Relaxed crystal structures

PbMg3Zn20O24 (R3), relaxed in HSE06:
{"group": "R3", "cell": {"a": 11.345, "c": 15.794}, "sites": [["Pb", "3a", 0, 0, -0.0026], ["Zn", "3a", 0, 0, 0.3345], ["Zn", "3a", 0, 0, 0.6683], ["Zn", "9b", 0.1701, 0.8291, 0.003], ["Zn", "9b", 0.8297, 0.1705, -0.0015], ["Zn", "9b", 0.4982, -0.0003, 0.0002], ["Mg", "9b", 0.1696, 0.1689, 0.172], ["Zn", "9b", 0.6676, 0.6671, 0.1664], ["Zn", "9b", 0.4949, 0.3325, 0.1617], ["Zn", "9b", 0.3331, 0.5008, 0.1673], ["O", "3a", 0, 0, 0.145], ["O", "3a", 0, 0, 0.4613], ["O", "3a", 0, 0, 0.7961], ["O", "9b", 0.1646, 0.8329, 0.1288], ["O", "9b", 0.8359, 0.1653, 0.1245], ["O", "9b", 0.4972, -0.0023, 0.1261], ["O", "9b", 0.1937, 0.1949, 0.9524], ["O", "9b", 0.6677, 0.6689, 0.96], ["O", "9b", 0.5056, 0.3379, 0.9606], ["O", "9b", 0.3368, 0.5032, 0.963]]}

K2MgZn5O7 (Pmn21), relaxed in HSE06:
{"group": "Pmn2_1", "cell": {"a": 3.356, "b": 10.805, "c": 10.885}, "sites": [["K", "2a", 0, 0.1168, 0], ["K", "2a", 0, 0.3759, 0.2999], ["Mg", "2a", 0, 0.6129, 0.5401], ["Zn", "2a", 0, 0.155, 0.4928], ["Zn", "2a", 0, 0.3495, 0.8056], ["Zn", "2a", 0, 0.6001, 0.07], ["Zn", "2a", 0, 0.8863, 0.7539], ["Zn", "2a", 0, 0.8951, 0.2315], ["O", "2a", 0, 0.0545, 0.3381], ["O", "2a", 0, 0.0575, 0.6458], ["O", "2a", 0, 0.4448, 0.9622], ["O", "2a", 0, 0.4522, 0.6554], ["O", "2a", 0, 0.745, 0.3271], ["O", "2a", 0, 0.751, 0.6476], ["O", "2a", 0, 0.7505, 0.9784]]}

MgZn4TeO8 (P43212), relaxed in HSE06:
{"group": "P4_32_12", "cell": {"a": 8.555, "c": 8.565}, "sites": [["Te", "4a", 0.125, 0.125, 0], ["Mg", "4a", 0.636, 0.636, 0], ["Zn", "8b", 0.7515, 0.0014, 0.1259], ["Zn", "8b", 0.3929, 0.8753, 0.0215], ["O", "8b", 0.6228, 0.8683, 1.0008], ["O", "8b", 0.1207, 0.3494, 0.9963], ["O", "8b", 0.1289, 0.8999, 0.0069], ["O", "8b", 0.3829, 0.628, 0.9749]]}

Mg2CdZn7Te2O16 (C2221), relaxed in HSE06:
{"group": "C222_1", "cell": {"a": 12.173, "b": 12.212, "c": 8.639}, "sites": [["Te", "4a", 0.1253, 0, 0], ["Te", "4b", 0, 0.3703, 0.25], ["Cd", "4a", 0.6447, 0, 0], ["Zn", "4b", 0, 0.8518, 0.25], ["Zn", "8c", 0.3794, 0.624, 0.1271], ["Zn", "8c", 0.6252, 0.125, 0.3778], ["Zn", "8c", 0.6371, 0.2427, 0.0133], ["Mg", "8c", 0.2425, 0.8651, 0.2565], ["O", "8c", 0.7585, 0.1358, -0.0132], ["O", "8c", 0.1262, 0.7498, 0.2421], ["O", "8c", 0.2358, 0.1136, 0.9929], ["O", "8c", 0.1158, 0.2632, 0.2445], ["O", "8c", 0.5163, 0.3864, 0.005], ["O", "8c", 0.3854, 0.9792, 0.2414], ["O", "8c", 0.5034, 0.1325, 0.9728], ["O", "8c", 0.1281, 0.995, 0.2234]]}

Mg3Zn7Te2O16 (C2221), relaxed in r2SCAN:
{"group": "C222_1", "cell": {"a": 12.062, "b": 12.082, "c": 8.534}, "sites": [["Te", "4a", 0.1241, 0, 0], ["Te", "4b", 0, 0.374, 0.25], ["Mg", "4a", 0.6364, 0, 0], ["Zn", "4b", 0, 0.8545, 0.25], ["Zn", "8c", 0.3745, 0.6245, 0.1247], ["Zn", "8c", 0.6254, 0.1234, 0.376], ["Zn", "8c", 0.6367, 0.2403, 0.0184], ["Mg", "8c", 0.2437, 0.8699, 0.2627], ["O", "8c", 0.7468, 0.1221, 0.9945], ["O", "8c", 0.1277, 0.7529, 0.249], ["O", "8c", 0.2369, 0.1148, 0.9911], ["O", "8c", 0.1167, 0.2649, 0.2472], ["O", "8c", 0.5144, 0.3836, 0.0039], ["O", "8c", 0.3835, 0.9849, 0.2562], ["O", "8c", 0.5057, 0.1226, 0.977], ["O", "8c", 0.1263, 0.9952, 0.2264]]}

Mg6Zn14MoTe3O32 (C2), relaxed in HSE06:
{"group": "C2", "cell": {"a": 12.039, "b": 12.086, "c": 8.562, "beta": 89.78}, "sites": [["Mo", "2a", 0, 0.3713, 0], ["Te", "2b", 0, 0.626, 0.5], ["Te", "4c", 0.1247, 0.0003, 0.7501], ["Mg", "4c", 0.6336, -0.0001, 0.7532], ["Mg", "4c", 0.246, 0.8707, 0.0108], ["Mg", "4c", 0.2443, 0.1291, 0.4864], ["Zn", "2a", 0, 0.8548, 0], ["Zn", "2b", 0, 0.1432, 0.5], ["Zn", "4c", 0.3731, 0.6226, 0.8739], ["Zn", "4c", 0.3734, 0.3752, 0.6262], ["Zn", "4c", 0.6265, 0.1226, 0.1231], ["Zn", "4c", 0.623, 0.8772, 0.3737], ["Zn", "4c", 0.6366, 0.2403, 0.7683], ["Zn", "4c", 0.6352, 0.7599, 0.7269], ["O", "4c", 0.7457, 0.1208, 0.7439], ["O", "4c", 0.7444, 0.8768, 0.7577], ["O", "4c", 0.1286, 0.754, 0.9982], ["O", "4c", 0.1275, 0.246, 0.4982], ["O", "4c", 0.2364, 0.1144, 0.7404], ["O", "4c", 0.2367, 0.8861, 0.7579], ["O", "4c", 0.1132, 0.2657, 1.0058], ["O", "4c", 0.1161, 0.7346, 0.5027], ["O", "4c", 0.5141, 0.3861, 0.7544], ["O", "4c", 0.5161, 0.617, 0.7475], ["O", "4c", 0.3855, 0.9843, 0.005], ["O", "4c", 0.3844, 0.0156, 0.4929], ["O", "4c", 0.5045, 0.1233, 0.7252], ["O", "4c", 0.505, 0.8787, 0.7761], ["O", "4c", 0.1271, 0.9954, 0.9743], ["O", "4c", 0.1264, 0.0044, 0.5254]]}

Mg6Zn14UTe3O32 (C2), relaxed in HSE06:
{"group": "C2", "cell": {"a": 12.136, "b": 12.152, "c": 8.589, "beta": 89.89}, "sites": [["U", "2a", 0, 0.3726, 0], ["Te", "2b", 0, 0.6265, 0.5], ["Te", "4c", 0.1239, -0.0001, 0.7493], ["Mg", "4c", 0.6383, 0.0006, 0.7461], ["Mg", "4c", 0.2401, 0.8704, 0.0137], ["Mg", "4c", 0.2444, 0.1297, 0.4885], ["Zn", "2a", 0, 0.8562, 0], ["Zn", "2b", 0, 0.1459, 0.5], ["Zn", "4c", 0.3715, 0.6201, 0.8732], ["Zn", "4c", 0.3759, 0.3757, 0.6241], ["Zn", "4c", 0.628, 0.1262, 0.1267], ["Zn", "4c", 0.6258, 0.8771, 0.3796], ["Zn", "4c", 0.6369, 0.2403, 0.7685], ["Zn", "4c", 0.6393, 0.7595, 0.7287], ["O", "4c", 0.7459, 0.1224, 0.7411], ["O", "4c", 0.7478, 0.878, 0.7552], ["O", "4c", 0.126, 0.7542, 0.9979], ["O", "4c", 0.1287, 0.2453, 0.5009], ["O", "4c", 0.2353, 0.1138, 0.7404], ["O", "4c", 0.236, 0.8867, 0.7574], ["O", "4c", 0.1249, 0.2594, -0.0009], ["O", "4c", 0.1155, 0.7344, 0.502], ["O", "4c", 0.5152, 0.385, 0.7528], ["O", "4c", 0.5147, 0.6146, 0.7465], ["O", "4c", 0.3768, 0.9894, 0.008], ["O", "4c", 0.3839, 0.0175, 0.4943], ["O", "4c", 0.5048, 0.1231, 0.7247], ["O", "4c", 0.5077, 0.8782, 0.7592], ["O", "4c", 0.1251, 0.9942, 0.9735], ["O", "4c", 0.1268, 0.0046, 0.5256]]}

Mg2Zn7InSbTeO16 (C2221), relaxed in r2SCAN:
{"group": "C222_1", "cell": {"a": 12.113, "b": 12.225, "c": 8.585}, "sites": [["Te", "4a", 0.1241, 0, 0], ["Sb", "4b", 0, 0.3686, 0.25], ["In", "4a", 0.6372, 0, 0], ["Zn", "4b", 0, 0.8525, 0.25], ["Zn", "8c", 0.3771, 0.624, 0.1304], ["Zn", "8c", 0.6251, 0.1239, 0.3725], ["Zn", "8c", 0.6351, 0.2454, 0.0107], ["Mg", "8c", 0.2436, 0.8653, 0.2552], ["O", "8c", 0.7522, 0.1277, 0.9905], ["O", "8c", 0.1269, 0.7514, 0.2426], ["O", "8c", 0.2364, 0.1142, 0.994], ["O", "8c", 0.1204, 0.2602, 0.2436], ["O", "8c", 0.5139, 0.3854, 0.0033], ["O", "8c", 0.3802, 0.9827, 0.2501], ["O", "8c", 0.5056, 0.1265, 0.9824], ["O", "8c", 0.1266, 0.9932, 0.2255]]}

Mg2Zn7Sn2TeO16 (C2221), relaxed in r2SCAN:
{"group": "C222_1", "cell": {"a": 12.089, "b": 12.285, "c": 8.542}, "sites": [["Te", "4a", 0.1238, 0, 0], ["Sn", "4b", 0, 0.366, 0.25], ["Sn", "4a", 0.6327, 0, 0], ["Zn", "4b", 0, 0.8535, 0.25], ["Zn", "8c", 0.3756, 0.6236, 0.1342], ["Zn", "8c", 0.6252, 0.1238, 0.367], ["Zn", "8c", 0.6339, 0.2473, 0.0083], ["Mg", "8c", 0.2445, 0.8657, 0.2545], ["O", "8c", 0.7472, 0.1212, 0.9937], ["O", "8c", 0.1272, 0.7536, 0.2426], ["O", "8c", 0.237, 0.1134, 0.9947], ["O", "8c", 0.1254, 0.2576, 0.2415], ["O", "8c", 0.5129, 0.3858, 0.0014], ["O", "8c", 0.3757, 0.9859, 0.2594], ["O", "8c", 0.5086, 0.1207, 0.992], ["O", "8c", 0.1258, 0.9917, 0.226]]}

PbMg2Zn7SnTeO16 (C2221), relaxed in r2SCAN:
{"group": "C222_1", "cell": {"a": 12.159, "b": 12.332, "c": 8.591}, "sites": [["Te", "4a", 0.1234, 0, 0], ["Pb", "4b", 0, 0.3625, 0.25], ["Sn", "4a", 0.634, 0, 0], ["Zn", "4b", 0, 0.8535, 0.25], ["Zn", "8c", 0.3757, 0.6208, 0.1335], ["Zn", "8c", 0.6265, 0.1244, 0.3651], ["Zn", "8c", 0.6367, 0.2473, 0.0113], ["Mg", "8c", 0.2428, 0.8668, 0.2557], ["O", "8c", 0.7482, 0.1209, 0.9936], ["O", "8c", 0.1269, 0.7547, 0.2435], ["O", "8c", 0.2368, 0.1127, 0.9938], ["O", "8c", 0.1324, 0.2525, 0.2384], ["O", "8c", 0.5131, 0.3861, 0.0006], ["O", "8c", 0.3697, 0.9878, 0.2605], ["O", "8c", 0.5111, 0.1206, 0.0021], ["O", "8c", 0.1243, 0.991, 0.2251]]}

Mg2Zn7Sn2TeO16 (C2), relaxed in HSE06:
{"group": "C2", "cell": {"a": 12.292, "b": 12.111, "c": 8.559, "beta": 90.06}, "sites": [["Te", "2a", 0, 0.1243, 0], ["Te", "2b", 0, 0.8753, 0.5], ["Sn", "4c", 0.3673, 0.0004, 0.7497], ["Sn", "2a", 0, 0.6326, 0], ["Sn", "2b", 0, 0.3678, 0.5], ["Mg", "4c", 0.8625, 0, 0.749], ["Mg", "4c", 0.8651, 0.2454, 0.7451], ["Zn", "4c", 0.6242, 0.3768, 0.865], ["Zn", "4c", 0.3769, 0.624, 0.3675], ["Zn", "4c", 0.1258, 0.6246, 0.6346], ["Zn", "4c", 0.8761, 0.3749, 0.1331], ["Zn", "4c", 0.2473, 0.6307, 0.9873], ["Zn", "4c", 0.7525, 0.3672, 0.4909], ["Zn", "4c", 0.14, 0.7563, 0.2408], ["O", "4c", 0.1214, 0.7457, 0.0016], ["O", "4c", 0.8792, 0.2538, 0.5055], ["O", "4c", 0.7572, 0.1248, 0.755], ["O", "4c", 0.2456, 0.8772, 0.2568], ["O", "4c", 0.1126, 0.2359, 0.0047], ["O", "4c", 0.8872, 0.7645, 0.5013], ["O", "4c", 0.2562, 0.1227, 0.76], ["O", "4c", 0.7414, 0.8759, 0.2582], ["O", "4c", 0.3876, 0.5131, 0.9953], ["O", "4c", 0.6127, 0.4867, 0.4957], ["O", "4c", 0.9861, 0.3758, 0.7395], ["O", "4c", 0.0127, 0.6221, 0.2389], ["O", "4c", 0.1201, 0.5086, 0.0092], ["O", "4c", 0.88, 0.4913, 0.5092], ["O", "4c", 0.9912, 0.1244, 0.7755], ["O", "4c", 0.0082, 0.8781, 0.2755]]}

PbMg4Zn14Sn3Te2O32 (C2), relaxed in r2SCAN:
{"group": "C2", "cell": {"a": 12.305, "b": 12.119, "c": 8.574, "beta": 90.2}, "sites": [["Te", "2a", 0, 0.1241, 0], ["Te", "2b", 0, 0.8747, 0.5], ["Sn", "4c", 0.3658, 0.001, 0.7514], ["Sn", "2a", 0, 0.6335, 0], ["Pb", "2b", 0, 0.3651, 0.5], ["Mg", "4c", 0.8618, -0.0001, 0.7491], ["Mg", "4c", 0.8629, 0.2452, 0.7485], ["Zn", "4c", 0.6231, 0.377, 0.8656], ["Zn", "4c", 0.3766, 0.6215, 0.3655], ["Zn", "4c", 0.1259, 0.6258, 0.6358], ["Zn", "4c", 0.8753, 0.3752, 0.1311], ["Zn", "4c", 0.2471, 0.631, 0.9881], ["Zn", "4c", 0.7511, 0.3675, 0.4919], ["Zn", "4c", 0.1407, 0.7565, 0.2411], ["O", "4c", 0.1217, 0.747, 0.0024], ["O", "4c", 0.8718, 0.2477, 0.5086], ["O", "4c", 0.756, 0.1242, 0.7575], ["O", "4c", 0.2467, 0.8769, 0.2574], ["O", "4c", 0.1136, 0.2359, 0.0041], ["O", "4c", 0.8866, 0.7635, 0.5013], ["O", "4c", 0.2548, 0.1238, 0.7635], ["O", "4c", 0.7432, 0.8758, 0.2574], ["O", "4c", 0.3872, 0.512, 0.9949], ["O", "4c", 0.6134, 0.4867, 0.4958], ["O", "4c", 0.9835, 0.375, 0.7507], ["O", "4c", 0.0131, 0.623, 0.2399], ["O", "4c", 0.1209, 0.5095, 0.0074], ["O", "4c", 0.8736, 0.4951, 0.5104], ["O", "4c", 0.9906, 0.1244, 0.7741], ["O", "4c", 0.0089, 0.878, 0.2743]]}

Mg2Zn7InSbTeO16 (C2221), relaxed in HSE06:
{"group": "C222_1", "cell": {"a": 12.132, "b": 12.244, "c": 8.593}, "sites": [["Te", "4a", 0.1244, 0, 0], ["Sb", "4b", 0, 0.3691, 0.25], ["In", "4a", 0.6369, 0, 0], ["Zn", "4b", 0, 0.8527, 0.25], ["Zn", "8c", 0.3771, 0.6243, 0.1301], ["Zn", "8c", 0.6251, 0.124, 0.3727], ["Zn", "8c", 0.6352, 0.2454, 0.0107], ["Mg", "8c", 0.2438, 0.8657, 0.2554], ["O", "8c", 0.7514, 0.1271, 0.9905], ["O", "8c", 0.1272, 0.752, 0.2428], ["O", "8c", 0.2357, 0.1134, 0.994], ["O", "8c", 0.1197, 0.2613, 0.2443], ["O", "8c", 0.5148, 0.3865, 0.0033], ["O", "8c", 0.3811, 0.9828, 0.251], ["O", "8c", 0.5058, 0.1261, 0.9812], ["O", "8c", 0.1271, 0.9937, 0.2239]]}

PbMg4Zn14Sn3Te2O32 (C2), relaxed in HSE06:
{"group": "C2", "cell": {"a": 12.314, "b": 12.136, "c": 8.586, "beta": 90.18}, "sites": [["Te", "2a", 0, 0.124, 0], ["Te", "2b", 0, 0.8749, 0.5], ["Sn", "4c", 0.3664, 0.0007, 0.7515], ["Sn", "2a", 0, 0.6327, 0], ["Pb", "2b", 0, 0.3655, 0.5], ["Mg", "4c", 0.8621, 0, 0.749], ["Mg", "4c", 0.8633, 0.2452, 0.7482], ["Zn", "4c", 0.6233, 0.3767, 0.8657], ["Zn", "4c", 0.3763, 0.6217, 0.3657], ["Zn", "4c", 0.126, 0.6256, 0.6354], ["Zn", "4c", 0.8753, 0.3751, 0.1312], ["Zn", "4c", 0.2472, 0.6306, 0.9879], ["Zn", "4c", 0.7511, 0.3677, 0.492], ["Zn", "4c", 0.1403, 0.7565, 0.2407], ["O", "4c", 0.1211, 0.7459, 0.0021], ["O", "4c", 0.873, 0.249, 0.5082], ["O", "4c", 0.7566, 0.1243, 0.7571], ["O", "4c", 0.2461, 0.877, 0.2574], ["O", "4c", 0.1128, 0.2351, 0.0042], ["O", "4c", 0.8875, 0.7645, 0.5011], ["O", "4c", 0.2559, 0.123, 0.7627], ["O", "4c", 0.7422, 0.8762, 0.2567], ["O", "4c", 0.3881, 0.5127, 0.9948], ["O", "4c", 0.6125, 0.4861, 0.4959], ["O", "4c", 0.984, 0.3755, 0.7485], ["O", "4c", 0.0128, 0.6218, 0.2386], ["O", "4c", 0.1205, 0.5094, 0.0085], ["O", "4c", 0.8748, 0.4944, 0.5115], ["O", "4c", 0.9912, 0.1244, 0.7758], ["O", "4c", 0.0084, 0.8779, 0.2761]]}
